Relaxed point defects in Al5C3N (P63mc)

Each is one defect in a periodic cell, named by the atoms that it adds and removes. Nearby atoms may have rearranged, and its site needn't be the most stable one. Unless it was free, the lattice is the bulk crystal's, which may come from another functional.

One N vacancy (Al70C42N13, charge -3), loosely relaxed in r2SCAN:
125
Lattice="-6.5787 -5.6973 0 -8.2234 2.8487 0 -1.6447 2.8487 -21.6823" pbc="T T T"
Al -8.237 -2.811 -21.676
Al -9.878 0.018 -21.68
Al -6.603 0.019 -21.678
Al -11.538 -0.915 -19.831
Al -13.169 1.921 -19.841
Al -9.879 1.932 -19.846
Al -6.576 1.927 -19.825
Al -3.302 1.926 -19.832
Al -8.245 4.764 -19.82
Al -8.24 -0.918 -19.721
C -13.187 0.025 -19.581
C -9.898 0.038 -19.567
C -6.579 0.03 -19.556
C -11.526 2.874 -19.603
C -8.227 2.862 -19.585
C -4.934 2.885 -19.587
C -8.238 -2.83 -19.541
Al -13.238 0.017 -17.593
Al -10.029 0.119 -17.57
Al -8.205 2.818 -17.601
Al -11.529 2.874 -17.62
Al -4.913 2.924 -17.602
Al -8.246 -2.963 -17.523
Al -6.457 0.087 -17.55
N -14.799 -1.049 -17.006
N -11.657 -0.892 -17.019
N -3.374 1.832 -17.008
N -13.061 1.903 -17.007
N -9.931 2.039 -17.02
N -6.486 2.015 -17.022
Al -8.28 -0.863 -16.136
Al -11.457 -0.938 -15.171
Al -9.832 1.842 -15.172
Al -6.585 1.826 -15.176
Al -3.25 1.921 -15.15
Al -14.843 -0.942 -15.149
Al -4.969 -0.946 -15.15
C -8.197 2.801 -14.25
C -13.174 -0.015 -14.249
C -3.278 -0.023 -14.219
C -4.905 2.854 -14.249
C -8.217 -3.013 -14.098
C -9.944 0.032 -14.145
C -6.463 0.036 -14.121
Al -9.767 -1.874 -13.276
Al -6.662 -1.881 -13.273
Al -8.2 0.823 -13.279
Al -13.14 -1.927 -13.248
Al -11.543 0.947 -13.202
Al -4.884 0.949 -13.189
Al -9.86 3.719 -13.181
C -13.143 -1.924 -11.323
C -9.843 -1.915 -11.327
C -6.577 -1.918 -11.325
C -11.521 0.93 -11.282
C -8.207 0.914 -11.33
C -4.901 0.944 -11.272
C -1.625 0.897 -11.263
Al -8.211 -2.885 -10.968
Al -13.166 -0.022 -10.96
Al -9.862 -0.015 -10.968
Al -6.555 -0.018 -10.968
Al -8.199 2.805 -10.954
Al -4.909 2.846 -10.957
Al -3.278 -0.025 -10.912
Al -13.147 -1.921 -9.12
Al -9.847 -1.916 -9.131
Al -6.579 -1.917 -9.132
Al -11.514 0.922 -9.119
Al -8.212 0.915 -9.127
Al -4.922 0.941 -9.12
Al -1.625 0.916 -9.125
C -11.498 -2.855 -8.77
C -8.214 -2.876 -8.77
C -13.162 -0.023 -8.771
C -9.863 -0.019 -8.771
C -6.565 -0.019 -8.77
C -3.282 -0.023 -8.757
C -8.204 2.816 -8.768
Al -11.503 -2.855 -6.835
Al -8.216 -2.862 -6.837
Al -4.933 -2.86 -6.836
Al -9.862 -0.013 -6.836
Al -6.57 -0.012 -6.837
Al -3.283 -0.012 -6.83
Al -8.211 2.831 -6.835
N -13.149 -1.911 -6.159
N -9.86 -1.911 -6.158
N -6.572 -1.911 -6.16
N -11.507 0.935 -6.159
N -8.216 0.934 -6.158
N -4.927 0.941 -6.159
N -1.634 0.935 -6.161
Al -13.158 -1.904 -4.32
Al -9.869 -1.903 -4.319
Al -6.578 -1.903 -4.321
Al -3.29 -1.904 -4.32
Al -8.224 0.943 -4.319
Al -4.935 0.946 -4.32
Al -1.644 0.945 -4.322
C -11.517 -2.847 -3.395
C -8.225 -2.847 -3.396
C -4.936 -2.846 -3.396
C -9.87 0.001 -3.395
C -6.579 0 -3.395
C -3.289 0.004 -3.397
C -8.224 2.85 -3.396
Al -9.877 -3.781 -2.317
Al -6.584 -3.785 -2.319
Al -11.522 -0.937 -2.317
Al -8.231 -0.938 -2.317
Al -4.936 -0.936 -2.316
Al -1.646 -0.935 -2.317
Al -6.59 1.91 -2.315
C -9.888 -3.768 -0.434
C -6.596 -3.772 -0.436
C -11.533 -0.925 -0.435
C -8.236 -0.928 -0.435
C -4.941 -0.928 -0.432
C -1.653 -0.92 -0.436
C -6.602 1.92 -0.432
Al -11.538 -2.827 -0.004
Al -9.883 0.025 -0.008
Al -6.586 0.018 -0.002
Al -3.297 0.029 -0.003

One N vacancy (Al70C42N13, charge -1), loosely relaxed in r2SCAN:
125
Lattice="-6.5787 -5.6973 0 -8.2234 2.8487 0 -1.6447 2.8487 -21.6823" pbc="T T T"
Al -11.516 -0.895 -19.86
Al -13.175 1.942 -19.864
Al -3.29 1.949 -19.863
Al -9.878 1.966 -19.892
Al -6.577 1.967 -19.884
Al -8.231 -0.904 -19.815
Al -8.234 4.796 -19.847
C -13.165 0.045 -19.577
C -9.871 0.064 -19.564
C -6.588 0.063 -19.561
C -11.532 2.895 -19.6
C -8.229 2.895 -19.593
C -4.926 2.906 -19.595
C -8.228 -2.801 -19.508
Al -13.189 0.038 -17.616
Al -9.924 0.228 -17.622
Al -6.538 0.216 -17.615
Al -11.573 2.911 -17.641
Al -8.213 2.887 -17.633
Al -4.888 2.946 -17.634
Al -8.239 -2.915 -17.503
N -14.767 -0.977 -16.988
N -11.484 -0.857 -17.014
N -4.988 -0.902 -17.011
N -3.35 1.88 -16.998
N -9.951 2.066 -17.023
N -6.502 2.072 -17.031
Al -8.241 -0.817 -15.64
Al -11.484 -0.979 -15.164
Al -4.958 -0.981 -15.159
Al -9.835 1.868 -15.185
Al -6.609 1.856 -15.198
Al -14.83 -0.981 -15.132
Al -3.249 1.888 -15.145
C -9.856 -0.051 -14.28
C -6.587 -0.057 -14.284
C -13.154 -0.045 -14.258
C -4.925 2.812 -14.259
C -11.517 2.793 -14.243
C -8.213 2.79 -14.246
C -8.211 -3.026 -14.114
Al -13.148 -1.952 -13.212
Al -9.779 -1.935 -13.235
Al -6.657 -1.945 -13.234
Al -8.214 0.838 -13.247
Al -11.53 0.911 -13.218
Al -4.915 0.914 -13.221
Al -9.858 3.711 -13.15
C -13.151 -1.948 -11.31
C -9.853 -1.946 -11.318
C -6.577 -1.947 -11.317
C -11.508 0.898 -11.315
C -8.215 0.892 -11.333
C -4.928 0.904 -11.317
C -1.637 0.875 -11.253
Al -8.216 -2.908 -10.932
Al -3.292 -0.054 -10.912
Al -13.159 -0.045 -10.937
Al -9.861 -0.047 -10.932
Al -6.573 -0.049 -10.932
Al -8.209 2.785 -10.923
Al -4.921 2.809 -10.939
Al -13.15 -1.942 -9.101
Al -9.855 -1.944 -9.104
Al -6.578 -1.944 -9.103
Al -11.51 0.901 -9.092
Al -8.218 0.9 -9.09
Al -4.932 0.911 -9.092
Al -1.637 0.895 -9.106
C -11.504 -2.886 -8.773
C -8.218 -2.897 -8.767
C -13.157 -0.042 -8.772
C -9.864 -0.043 -8.769
C -6.574 -0.043 -8.771
C -3.293 -0.046 -8.765
C -8.211 2.799 -8.765
Al -11.507 -2.869 -6.828
Al -8.218 -2.876 -6.827
Al -4.933 -2.874 -6.828
Al -9.865 -0.025 -6.825
Al -6.574 -0.025 -6.826
Al -3.287 -0.025 -6.825
Al -8.218 2.824 -6.826
N -13.152 -1.92 -6.163
N -9.862 -1.921 -6.163
N -6.573 -1.92 -6.162
N -11.51 0.926 -6.163
N -8.219 0.925 -6.163
N -4.931 0.93 -6.163
N -1.641 0.925 -6.162
Al -13.158 -1.902 -4.324
Al -9.869 -1.901 -4.324
Al -6.579 -1.903 -4.322
Al -3.291 -1.903 -4.323
Al -8.224 0.946 -4.324
Al -4.937 0.948 -4.323
Al -1.646 0.946 -4.323
C -11.514 -2.843 -3.389
C -8.224 -2.844 -3.388
C -4.937 -2.844 -3.387
C -9.87 0.005 -3.387
C -6.581 0.006 -3.387
C -3.291 0.005 -3.388
C -8.224 2.855 -3.389
Al -9.87 -3.776 -2.322
Al -6.582 -3.782 -2.319
Al -11.521 -0.932 -2.322
Al -8.228 -0.931 -2.322
Al -4.935 -0.928 -2.323
Al -1.644 -0.93 -2.323
Al -6.582 1.921 -2.321
C -6.587 -3.759 -0.423
C -9.872 -3.749 -0.433
C -11.532 -0.909 -0.433
C -8.234 -0.907 -0.431
C -4.936 -0.903 -0.432
C -1.643 -0.905 -0.433
C -6.588 1.944 -0.43
Al -6.581 -5.652 -0.021
Al -11.521 -2.809 -0.02
Al -8.223 -2.807 -0.026
Al -4.949 -2.805 -0.024
Al -9.888 0.042 -0.026
Al -6.584 0.046 -0.026
Al -3.284 0.049 -0.024

One N vacancy (Al70C42N13, charge -2, atomic moments summing to 0.4 μB), loosely relaxed in r2SCAN:
125
Lattice="-6.5787 -5.6973 0 -8.2234 2.8487 0 -1.6447 2.8487 -21.6823" pbc="T T T"
Al -9.881 1.943 -19.86
Al -11.53 -0.91 -19.842
Al -8.238 -0.914 -19.769
Al -13.177 1.928 -19.846
Al -6.581 1.942 -19.846
Al -3.298 1.933 -19.842
Al -8.243 4.778 -19.826
C -13.179 0.032 -19.577
C -9.886 0.044 -19.556
C -11.532 2.88 -19.599
C -8.232 2.876 -19.585
C -4.933 2.89 -19.589
C -8.237 -2.816 -19.516
C -6.588 0.042 -19.547
Al -13.215 0.029 -17.604
Al -6.523 0.137 -17.564
Al -9.972 0.152 -17.586
Al -11.553 2.89 -17.63
Al -8.215 2.857 -17.614
Al -4.907 2.93 -17.618
Al -8.257 -2.904 -17.501
N -14.797 -0.997 -16.998
N -11.586 -0.879 -17.021
N -13.133 1.926 -17.01
N -3.362 1.859 -17.005
N -9.94 2.041 -17.026
N -6.501 2.041 -17.031
Al -8.277 -0.798 -15.878
Al -11.477 -0.965 -15.173
Al -4.954 -0.964 -15.156
Al -6.597 1.84 -15.192
Al -9.829 1.859 -15.184
Al -3.246 1.908 -15.15
Al -14.835 -0.962 -15.14
C -13.161 -0.029 -14.254
C -4.915 2.832 -14.256
C -9.881 -0.021 -14.239
C -6.522 -0.014 -14.205
C -11.501 2.809 -14.234
C -8.203 2.797 -14.248
C -8.209 -3.016 -14.11
Al -9.766 -1.906 -13.26
Al -6.657 -1.907 -13.255
Al -8.201 0.829 -13.266
Al -13.144 -1.937 -13.232
Al -11.521 0.923 -13.219
Al -4.904 0.926 -13.21
Al -9.857 3.716 -13.167
C -13.145 -1.933 -11.319
C -9.845 -1.928 -11.327
C -6.575 -1.929 -11.323
C -11.509 0.915 -11.307
C -8.208 0.906 -11.336
C -4.912 0.927 -11.298
C -1.629 0.888 -11.26
Al -8.211 -2.894 -10.954
Al -13.16 -0.03 -10.954
Al -9.858 -0.03 -10.951
Al -6.562 -0.03 -10.952
Al -4.912 2.831 -10.952
Al -3.282 -0.038 -10.917
Al -8.202 2.799 -10.941
Al -13.146 -1.928 -9.114
Al -9.849 -1.927 -9.118
Al -6.576 -1.927 -9.119
Al -11.508 0.915 -9.11
Al -8.212 0.913 -9.111
Al -4.925 0.93 -9.113
Al -1.629 0.91 -9.117
C -11.499 -2.867 -8.774
C -8.214 -2.883 -8.77
C -13.156 -0.029 -8.776
C -9.86 -0.027 -8.773
C -6.567 -0.028 -8.773
C -3.285 -0.031 -8.765
C -8.205 2.812 -8.769
Al -11.503 -2.86 -6.834
Al -8.216 -2.866 -6.833
Al -4.931 -2.864 -6.835
Al -9.862 -0.016 -6.833
Al -6.571 -0.017 -6.833
Al -3.285 -0.016 -6.831
Al -8.214 2.83 -6.832
N -13.15 -1.913 -6.164
N -9.86 -1.913 -6.162
N -6.571 -1.914 -6.162
N -11.507 0.933 -6.162
N -8.216 0.933 -6.163
N -4.928 0.938 -6.163
N -1.637 0.932 -6.162
Al -13.158 -1.904 -4.325
Al -9.869 -1.901 -4.323
Al -6.58 -1.903 -4.322
Al -3.291 -1.905 -4.322
Al -8.223 0.945 -4.323
Al -4.936 0.948 -4.322
Al -1.647 0.946 -4.323
C -11.515 -2.844 -3.391
C -8.226 -2.847 -3.39
C -4.938 -2.847 -3.391
C -9.869 0.004 -3.389
C -6.58 0.002 -3.39
C -3.292 0.002 -3.391
C -8.225 2.852 -3.392
Al -9.874 -3.782 -2.316
Al -6.584 -3.786 -2.314
Al -11.521 -0.936 -2.316
Al -8.227 -0.938 -2.315
Al -4.936 -0.937 -2.315
Al -1.646 -0.934 -2.316
Al -6.586 1.913 -2.315
C -9.881 -3.763 -0.429
C -6.592 -3.77 -0.425
C -11.535 -0.921 -0.43
C -8.236 -0.923 -0.429
C -4.94 -0.921 -0.428
C -1.649 -0.918 -0.43
C -6.598 1.928 -0.428
Al -6.588 -5.661 -0.001
Al -11.532 -2.823 -0.007
Al -8.23 -2.824 -0.006
Al -4.955 -2.821 -0.004
Al -9.886 0.028 -0.012
Al -6.586 0.027 -0.009
Al -3.292 0.033 -0.009

One C vacancy (Al70C41N14, charge -4), loosely relaxed in r2SCAN:
125
Lattice="-6.5787 -5.6973 0 -8.2234 2.8487 0 -1.6447 2.8487 -21.6823" pbc="T T T"
Al -13.171 -0.01 -21.676
Al -9.866 -0.007 -21.676
Al -6.593 -0.009 -21.676
Al -4.93 2.841 -21.676
Al -11.521 2.854 -21.676
Al -8.23 2.855 -21.677
Al -1.65 2.844 -21.646
Al -8.229 -0.952 -19.751
Al -11.515 -0.95 -19.831
Al -13.162 1.893 -19.828
Al -9.878 1.898 -19.832
Al -6.584 1.896 -19.834
Al -3.295 1.898 -19.751
Al -8.229 4.744 -19.749
C -13.154 -0.003 -19.569
C -9.877 0.003 -19.569
C -6.575 -0.001 -19.573
C -11.521 2.839 -19.567
C -8.23 2.835 -19.573
C -4.945 2.852 -19.572
C -8.227 -2.851 -19.526
Al -13.143 -0.019 -17.575
Al -9.869 0.022 -17.576
Al -6.58 0.007 -17.582
Al -11.541 2.84 -17.572
Al -8.223 2.834 -17.581
Al -4.949 2.846 -17.58
Al -8.227 -2.851 -17.484
N -14.746 -0.992 -17.066
N -8.229 -0.877 -17.061
N -3.355 1.868 -17.06
N -11.494 -0.949 -16.999
N -13.178 1.878 -17
N -9.889 1.917 -16.997
N -6.582 1.897 -17.021
Al -8.223 -1.181 -15.156
Al -15.028 -0.829 -15.165
Al -3.074 2.029 -15.154
Al -11.46 -0.965 -15.108
Al -4.985 -0.986 -15.108
Al -9.887 1.946 -15.106
Al -6.576 1.899 -15.14
C -5.004 2.873 -14.257
C -3.35 -0.063 -14.249
C -13.087 -0.022 -14.241
C -9.881 0.068 -14.242
C -6.516 0.059 -14.246
C -8.215 2.761 -14.249
Al -6.694 -1.984 -13.254
Al -13.231 -1.876 -13.294
Al -9.751 -1.946 -13.253
Al -8.209 0.88 -13.291
Al -4.876 0.984 -13.294
Al -9.845 3.915 -13.252
Al -11.517 0.946 -13.237
C -13.171 -1.9 -11.344
C -9.879 -1.892 -11.298
C -6.56 -1.895 -11.299
C -11.509 0.946 -11.305
C -8.212 0.93 -11.34
C -1.64 0.927 -11.297
C -4.917 0.959 -11.342
Al -8.221 -2.852 -11.023
Al -13.154 -0.004 -10.983
Al -9.864 0.001 -10.982
Al -6.557 0.001 -11.007
Al -3.286 -0.002 -10.983
Al -8.224 2.829 -10.998
Al -4.943 2.859 -11.006
Al -13.163 -1.904 -9.152
Al -9.867 -1.903 -9.163
Al -6.577 -1.9 -9.165
Al -8.212 0.938 -9.152
Al -1.639 0.945 -9.162
Al -4.928 0.955 -9.154
Al -11.51 0.946 -9.146
C -8.222 -2.851 -8.781
C -11.517 -2.846 -8.782
C -13.156 -0.006 -8.777
C -9.862 0 -8.776
C -6.568 0 -8.78
C -3.29 0 -8.777
C -8.221 2.838 -8.78
Al -8.22 -2.85 -6.857
Al -4.931 -2.852 -6.851
Al -11.511 -2.849 -6.854
Al -6.571 -0.002 -6.853
Al -3.287 0 -6.851
Al -8.22 2.843 -6.852
Al -9.863 -0.002 -6.85
N -13.155 -1.903 -6.159
N -9.865 -1.903 -6.16
N -6.574 -1.903 -6.16
N -11.508 0.945 -6.158
N -8.217 0.943 -6.158
N -4.929 0.948 -6.158
N -1.64 0.944 -6.16
Al -13.157 -1.905 -4.324
Al -9.868 -1.906 -4.325
Al -6.578 -1.906 -4.324
Al -3.288 -1.905 -4.323
Al -8.222 0.941 -4.324
Al -4.934 0.944 -4.322
Al -1.644 0.943 -4.326
C -11.513 -2.851 -3.388
C -8.224 -2.853 -3.39
C -4.934 -2.852 -3.388
C -9.867 -0.004 -3.388
C -6.579 -0.004 -3.388
C -3.289 -0.002 -3.388
C -8.224 2.845 -3.393
Al -9.871 -3.798 -2.313
Al -6.583 -3.803 -2.314
Al -11.516 -0.95 -2.313
Al -8.227 -0.949 -2.313
Al -4.938 -0.949 -2.313
Al -1.643 -0.946 -2.314
Al -6.587 1.903 -2.314
C -9.875 -3.801 -0.427
C -6.587 -3.807 -0.431
C -11.521 -0.954 -0.427
C -8.232 -0.951 -0.427
C -4.941 -0.951 -0.427
C -1.646 -0.95 -0.43
C -6.591 1.9 -0.431

One C vacancy (Al70C41N14, charge +2), loosely relaxed in r2SCAN:
125
Lattice="-6.5787 -5.6973 0 -8.2234 2.8487 0 -1.6447 2.8487 -21.6823" pbc="T T T"
Al -9.866 -0.006 -21.666
Al -11.524 2.843 -21.666
Al -8.216 2.859 -21.666
Al -11.529 -0.953 -19.884
Al -8.2 -0.942 -19.884
Al -13.167 1.873 -19.877
Al -6.57 1.892 -19.882
Al -3.291 1.911 -19.887
Al -8.244 4.766 -19.88
C -8.235 -2.837 -19.597
C -13.166 -0.015 -19.594
C -9.867 0.007 -19.613
C -6.564 0.002 -19.595
C -11.508 2.841 -19.612
C -8.232 2.846 -19.609
C -4.935 2.849 -19.603
Al -9.869 1.9 -19.446
Al -8.225 -2.849 -17.638
Al -9.87 -0.067 -17.608
Al -13.159 0.001 -17.637
Al -6.582 0 -17.638
Al -4.935 2.849 -17.642
Al -11.573 2.881 -17.609
Al -8.166 2.884 -17.607
N -9.871 1.901 -17.114
N -11.514 -0.954 -17.027
N -8.227 -0.954 -17.026
N -14.8 -0.945 -17.025
N -13.165 1.904 -17.026
N -6.575 1.905 -17.026
N -3.298 1.903 -17.027
Al -14.804 -0.939 -15.165
Al -11.516 -0.948 -15.166
Al -8.218 -0.946 -15.165
Al -4.938 -0.949 -15.165
Al -9.867 1.904 -15.212
Al -6.573 1.901 -15.166
Al -3.289 1.909 -15.166
C -8.224 -2.845 -14.274
C -13.158 0 -14.276
C -9.868 0.01 -14.296
C -6.576 0.001 -14.275
C -3.282 -0.002 -14.296
C -8.229 2.846 -14.296
C -4.934 2.85 -14.272
Al -13.154 -1.9 -13.185
Al -9.866 -1.906 -13.186
Al -6.578 -1.902 -13.18
Al -4.936 0.947 -13.186
Al -11.504 0.95 -13.193
Al -8.23 0.951 -13.193
Al -9.867 3.786 -13.193
C -13.155 -1.9 -11.305
C -9.864 -1.898 -11.306
C -6.574 -1.9 -11.301
C -11.508 0.949 -11.311
C -8.219 0.95 -11.311
C -4.928 0.949 -11.306
C -1.641 0.948 -11.311
Al -8.221 -2.849 -10.906
Al -13.153 0.001 -10.905
Al -9.864 0.002 -10.904
Al -6.577 0.002 -10.906
Al -3.285 -0.001 -10.904
Al -8.222 2.849 -10.904
Al -4.931 2.85 -10.905
Al -13.155 -1.899 -9.073
Al -9.865 -1.899 -9.074
Al -6.576 -1.899 -9.076
Al -11.509 0.949 -9.073
Al -8.221 0.95 -9.074
Al -4.931 0.949 -9.074
Al -1.642 0.948 -9.074
C -11.511 -2.848 -8.77
C -8.222 -2.849 -8.771
C -13.155 0.001 -8.769
C -9.866 0 -8.77
C -6.577 0.001 -8.771
C -3.288 0.001 -8.767
C -8.222 2.849 -8.769
Al -11.511 -2.848 -6.826
Al -8.22 -2.849 -6.828
Al -4.931 -2.849 -6.827
Al -9.865 0 -6.828
Al -6.576 0.001 -6.829
Al -3.287 0.001 -6.824
Al -8.219 2.85 -6.826
N -13.153 -1.901 -6.168
N -9.863 -1.901 -6.167
N -6.576 -1.9 -6.167
N -11.505 0.947 -6.162
N -8.219 0.947 -6.167
N -4.933 0.946 -6.163
N -1.641 0.951 -6.162
Al -13.158 -1.904 -4.338
Al -9.863 -1.901 -4.338
Al -6.583 -1.901 -4.338
Al -3.303 -1.9 -4.332
Al -8.225 0.941 -4.338
Al -1.642 0.931 -4.332
Al -4.924 0.955 -4.333
C -11.515 -2.851 -3.379
C -8.224 -2.839 -3.364
C -4.933 -2.85 -3.379
C -9.859 -0.006 -3.367
C -6.589 -0.006 -3.369
C -3.291 -0.001 -3.374
C -8.226 2.849 -3.376
Al -9.867 -3.789 -2.35
Al -6.574 -3.785 -2.352
Al -11.506 -0.956 -2.354
Al -1.646 -0.955 -2.35
Al -4.944 -0.943 -2.352
Al -6.587 1.898 -2.353
Al -8.223 -0.946 -2.346
C -9.859 -3.774 -0.444
C -6.571 -3.753 -0.444
C -11.48 -0.983 -0.447
C -1.642 -0.982 -0.443
C -4.969 -0.943 -0.448
C -6.622 1.876 -0.445
Al -6.599 -5.674 -0.04
Al -11.528 -2.877 -0.04
Al -4.903 -2.844 -0.041
Al -3.29 0.003 -0.041

One C vacancy (Al70C41N14, charge -3, atomic moments summing to 0.4 μB), loosely relaxed in r2SCAN:
125
Lattice="-6.5787 -5.6973 0 -8.2234 2.8487 0 -1.6447 2.8487 -21.6823" pbc="T T T"
Al -1.649 2.846 -21.663
Al -11.515 -0.949 -19.851
Al -9.876 1.899 -19.854
Al -6.582 1.898 -19.854
Al -8.227 -0.95 -19.781
Al -13.161 1.894 -19.848
Al -3.294 1.898 -19.78
Al -8.228 4.745 -19.78
C -13.155 -0.002 -19.576
C -9.876 0.004 -19.579
C -6.574 0 -19.582
C -11.519 2.84 -19.579
C -8.228 2.837 -19.581
C -4.944 2.853 -19.583
C -8.226 -2.85 -19.543
Al -13.149 -0.017 -17.592
Al -9.873 0.022 -17.599
Al -6.579 0.007 -17.602
Al -11.539 2.839 -17.594
Al -8.222 2.834 -17.602
Al -4.948 2.845 -17.602
Al -8.233 -2.853 -17.521
N -14.756 -0.986 -17.057
N -8.23 -0.881 -17.062
N -3.352 1.868 -17.072
N -11.5 -0.949 -17.004
N -13.176 1.88 -17.002
N -9.886 1.915 -17
N -6.58 1.896 -17.021
Al -8.276 -1.114 -15.17
Al -15.013 -0.917 -15.168
Al -6.563 1.878 -15.151
Al -3.059 2.026 -15.186
Al -11.481 -0.961 -15.127
Al -4.979 -0.981 -15.121
Al -9.887 1.942 -15.12
C -6.54 0.017 -14.255
C -4.944 2.858 -14.256
C -13.147 -0.012 -14.249
C -3.328 -0.026 -14.241
C -9.913 0.079 -14.237
C -8.186 2.748 -14.247
Al -13.217 -1.882 -13.263
Al -8.207 0.891 -13.264
Al -4.868 0.982 -13.27
Al -6.709 -1.983 -13.218
Al -9.758 -1.88 -13.229
Al -11.526 0.968 -13.219
Al -9.802 3.876 -13.219
C -13.167 -1.9 -11.33
C -9.878 -1.89 -11.291
C -6.562 -1.896 -11.281
C -11.512 0.947 -11.298
C -8.213 0.931 -11.328
C -1.638 0.924 -11.281
C -4.919 0.958 -11.332
Al -8.222 -2.854 -10.995
Al -13.155 -0.004 -10.956
Al -9.866 0.005 -10.953
Al -6.559 0.001 -10.977
Al -3.288 -0.002 -10.956
Al -8.219 2.828 -10.962
Al -4.94 2.857 -10.98
Al -13.16 -1.904 -9.128
Al -9.866 -1.904 -9.143
Al -6.579 -1.902 -9.143
Al -11.513 0.946 -9.126
Al -8.214 0.937 -9.127
Al -1.639 0.944 -9.141
Al -4.929 0.953 -9.131
C -8.223 -2.853 -8.775
C -11.516 -2.848 -8.776
C -13.157 -0.006 -8.77
C -9.865 -0.001 -8.772
C -6.57 -0.001 -8.773
C -3.291 -0.001 -8.771
C -8.22 2.838 -8.774
Al -11.511 -2.851 -6.845
Al -8.221 -2.852 -6.848
Al -4.934 -2.853 -6.841
Al -9.865 -0.004 -6.842
Al -6.573 -0.003 -6.843
Al -3.288 -0.001 -6.842
Al -8.22 2.843 -6.843
N -13.154 -1.905 -6.161
N -9.866 -1.905 -6.162
N -6.575 -1.904 -6.16
N -11.509 0.944 -6.161
N -8.219 0.943 -6.161
N -4.93 0.946 -6.159
N -1.641 0.943 -6.163
Al -13.158 -1.906 -4.326
Al -9.869 -1.907 -4.327
Al -6.58 -1.906 -4.325
Al -3.29 -1.907 -4.326
Al -8.224 0.94 -4.326
Al -4.935 0.943 -4.324
Al -1.646 0.942 -4.328
C -11.514 -2.852 -3.392
C -8.225 -2.853 -3.393
C -4.935 -2.852 -3.392
C -9.869 -0.005 -3.393
C -6.58 -0.004 -3.391
C -3.29 -0.004 -3.393
C -8.224 2.844 -3.398
Al -9.87 -3.798 -2.317
Al -6.581 -3.803 -2.318
Al -11.515 -0.949 -2.316
Al -8.226 -0.948 -2.317
Al -4.936 -0.948 -2.316
Al -1.642 -0.947 -2.319
Al -6.585 1.904 -2.317
C -9.873 -3.799 -0.433
C -6.585 -3.805 -0.437
C -11.519 -0.952 -0.432
C -4.939 -0.951 -0.431
C -8.23 -0.95 -0.432
C -1.645 -0.949 -0.437
C -6.588 1.901 -0.436
Al -11.524 -2.856 -0.005
Al -8.22 -2.854 -0.006
Al -4.946 -2.857 -0.005
Al -9.875 0.006 -0.006
Al -6.584 0.006 -0.006
Al -3.284 -0.006 -0.006

One C vacancy (Al70C41N14, charge +1, atomic moments summing to 0.3 μB), loosely relaxed in r2SCAN:
125
Lattice="-6.5787 -5.6973 0 -8.2234 2.8487 0 -1.6447 2.8487 -21.6823" pbc="T T T"
Al -9.864 0.103 -21.656
Al -11.44 2.792 -21.651
Al -8.304 2.813 -21.654
Al -11.518 -0.948 -19.895
Al -8.211 -0.94 -19.896
Al -13.164 1.884 -19.889
Al -6.579 1.903 -19.892
Al -3.296 1.902 -19.896
Al -8.239 4.759 -19.891
C -8.234 -2.84 -19.601
C -13.164 -0.01 -19.598
C -9.867 -0.006 -19.574
C -6.57 0.005 -19.599
Al -9.871 1.902 -19.568
C -11.524 2.85 -19.572
C -8.221 2.857 -19.571
C -4.936 2.851 -19.607
Al -8.227 -2.846 -17.645
Al -13.161 0 -17.643
Al -9.869 -0.048 -17.607
Al -6.582 0.002 -17.644
Al -11.559 2.874 -17.606
Al -8.183 2.875 -17.605
Al -4.935 2.851 -17.648
N -9.872 1.903 -17.062
N -11.519 -0.953 -17.014
N -8.223 -0.952 -17.012
N -14.804 -0.94 -17.013
N -13.169 1.902 -17.014
N -6.573 1.904 -17.013
N -3.298 1.908 -17.013
Al -14.803 -0.938 -15.163
Al -11.518 -0.948 -15.163
Al -8.217 -0.946 -15.162
Al -4.939 -0.95 -15.163
Al -9.868 1.904 -15.19
Al -6.573 1.903 -15.162
Al -3.289 1.91 -15.162
C -8.223 -2.844 -14.257
C -13.159 0.001 -14.258
C -9.868 0.005 -14.272
C -6.576 0.002 -14.257
C -3.287 0 -14.272
C -8.226 2.849 -14.272
C -4.933 2.851 -14.255
Al -13.154 -1.9 -13.181
Al -9.865 -1.906 -13.18
Al -6.578 -1.901 -13.174
Al -11.507 0.948 -13.187
Al -8.227 0.949 -13.186
Al -4.936 0.947 -13.18
Al -9.868 3.789 -13.186
C -13.154 -1.902 -11.3
C -9.863 -1.9 -11.298
C -6.574 -1.9 -11.294
C -11.508 0.947 -11.304
C -8.219 0.948 -11.303
C -4.928 0.948 -11.299
C -1.64 0.947 -11.303
Al -8.22 -2.85 -10.899
Al -13.153 -0.001 -10.9
Al -9.864 0.001 -10.898
Al -6.576 0.001 -10.899
Al -3.284 -0.002 -10.898
Al -8.221 2.847 -10.899
Al -4.93 2.849 -10.9
Al -13.155 -1.9 -9.074
Al -9.865 -1.9 -9.068
Al -6.576 -1.901 -9.07
Al -11.51 0.948 -9.069
Al -8.22 0.948 -9.067
Al -4.93 0.949 -9.069
Al -1.641 0.947 -9.068
C -8.222 -2.851 -8.77
C -11.511 -2.848 -8.771
C -13.155 -0.001 -8.77
C -9.866 0 -8.769
C -6.576 0 -8.77
C -3.287 -0.001 -8.772
C -8.22 2.848 -8.77
Al -8.221 -2.855 -6.825
Al -4.929 -2.852 -6.825
Al -11.51 -2.849 -6.826
Al -9.867 0.001 -6.824
Al -6.571 0 -6.825
Al -3.287 -0.001 -6.827
Al -8.219 2.849 -6.825
N -13.152 -1.903 -6.167
N -9.865 -1.902 -6.182
N -6.574 -1.904 -6.183
N -11.514 0.949 -6.177
N -8.218 0.947 -6.181
N -1.64 0.937 -6.177
N -4.923 0.95 -6.175
Al -9.868 -1.907 -4.35
Al -6.575 -1.908 -4.352
Al -13.157 -1.904 -4.326
Al -3.303 -1.899 -4.34
Al -8.224 0.946 -4.348
Al -1.642 0.929 -4.339
Al -4.922 0.954 -4.339
C -11.508 -2.851 -3.387
C -8.223 -2.865 -3.43
C -4.937 -2.847 -3.387
C -9.878 0.003 -3.424
C -6.573 0.006 -3.426
C -3.288 -0.003 -3.382
C -8.223 2.842 -3.386
Al -9.847 -3.777 -2.351
Al -6.593 -3.774 -2.352
Al -8.226 -0.955 -2.393
Al -11.484 -0.947 -2.353
Al -4.96 -0.933 -2.352
Al -9.87 1.878 -2.351
Al -6.589 1.875 -2.353
C -9.837 -3.757 -0.442
C -6.586 -3.735 -0.442
C -11.462 -0.976 -0.445
C -1.642 -1.007 -0.44
C -4.992 -0.928 -0.444
C -6.629 1.858 -0.444
Al -6.605 -5.672 -0.05
Al -11.526 -2.881 -0.049
Al -4.9 -2.838 -0.05
Al -3.29 0.005 -0.047
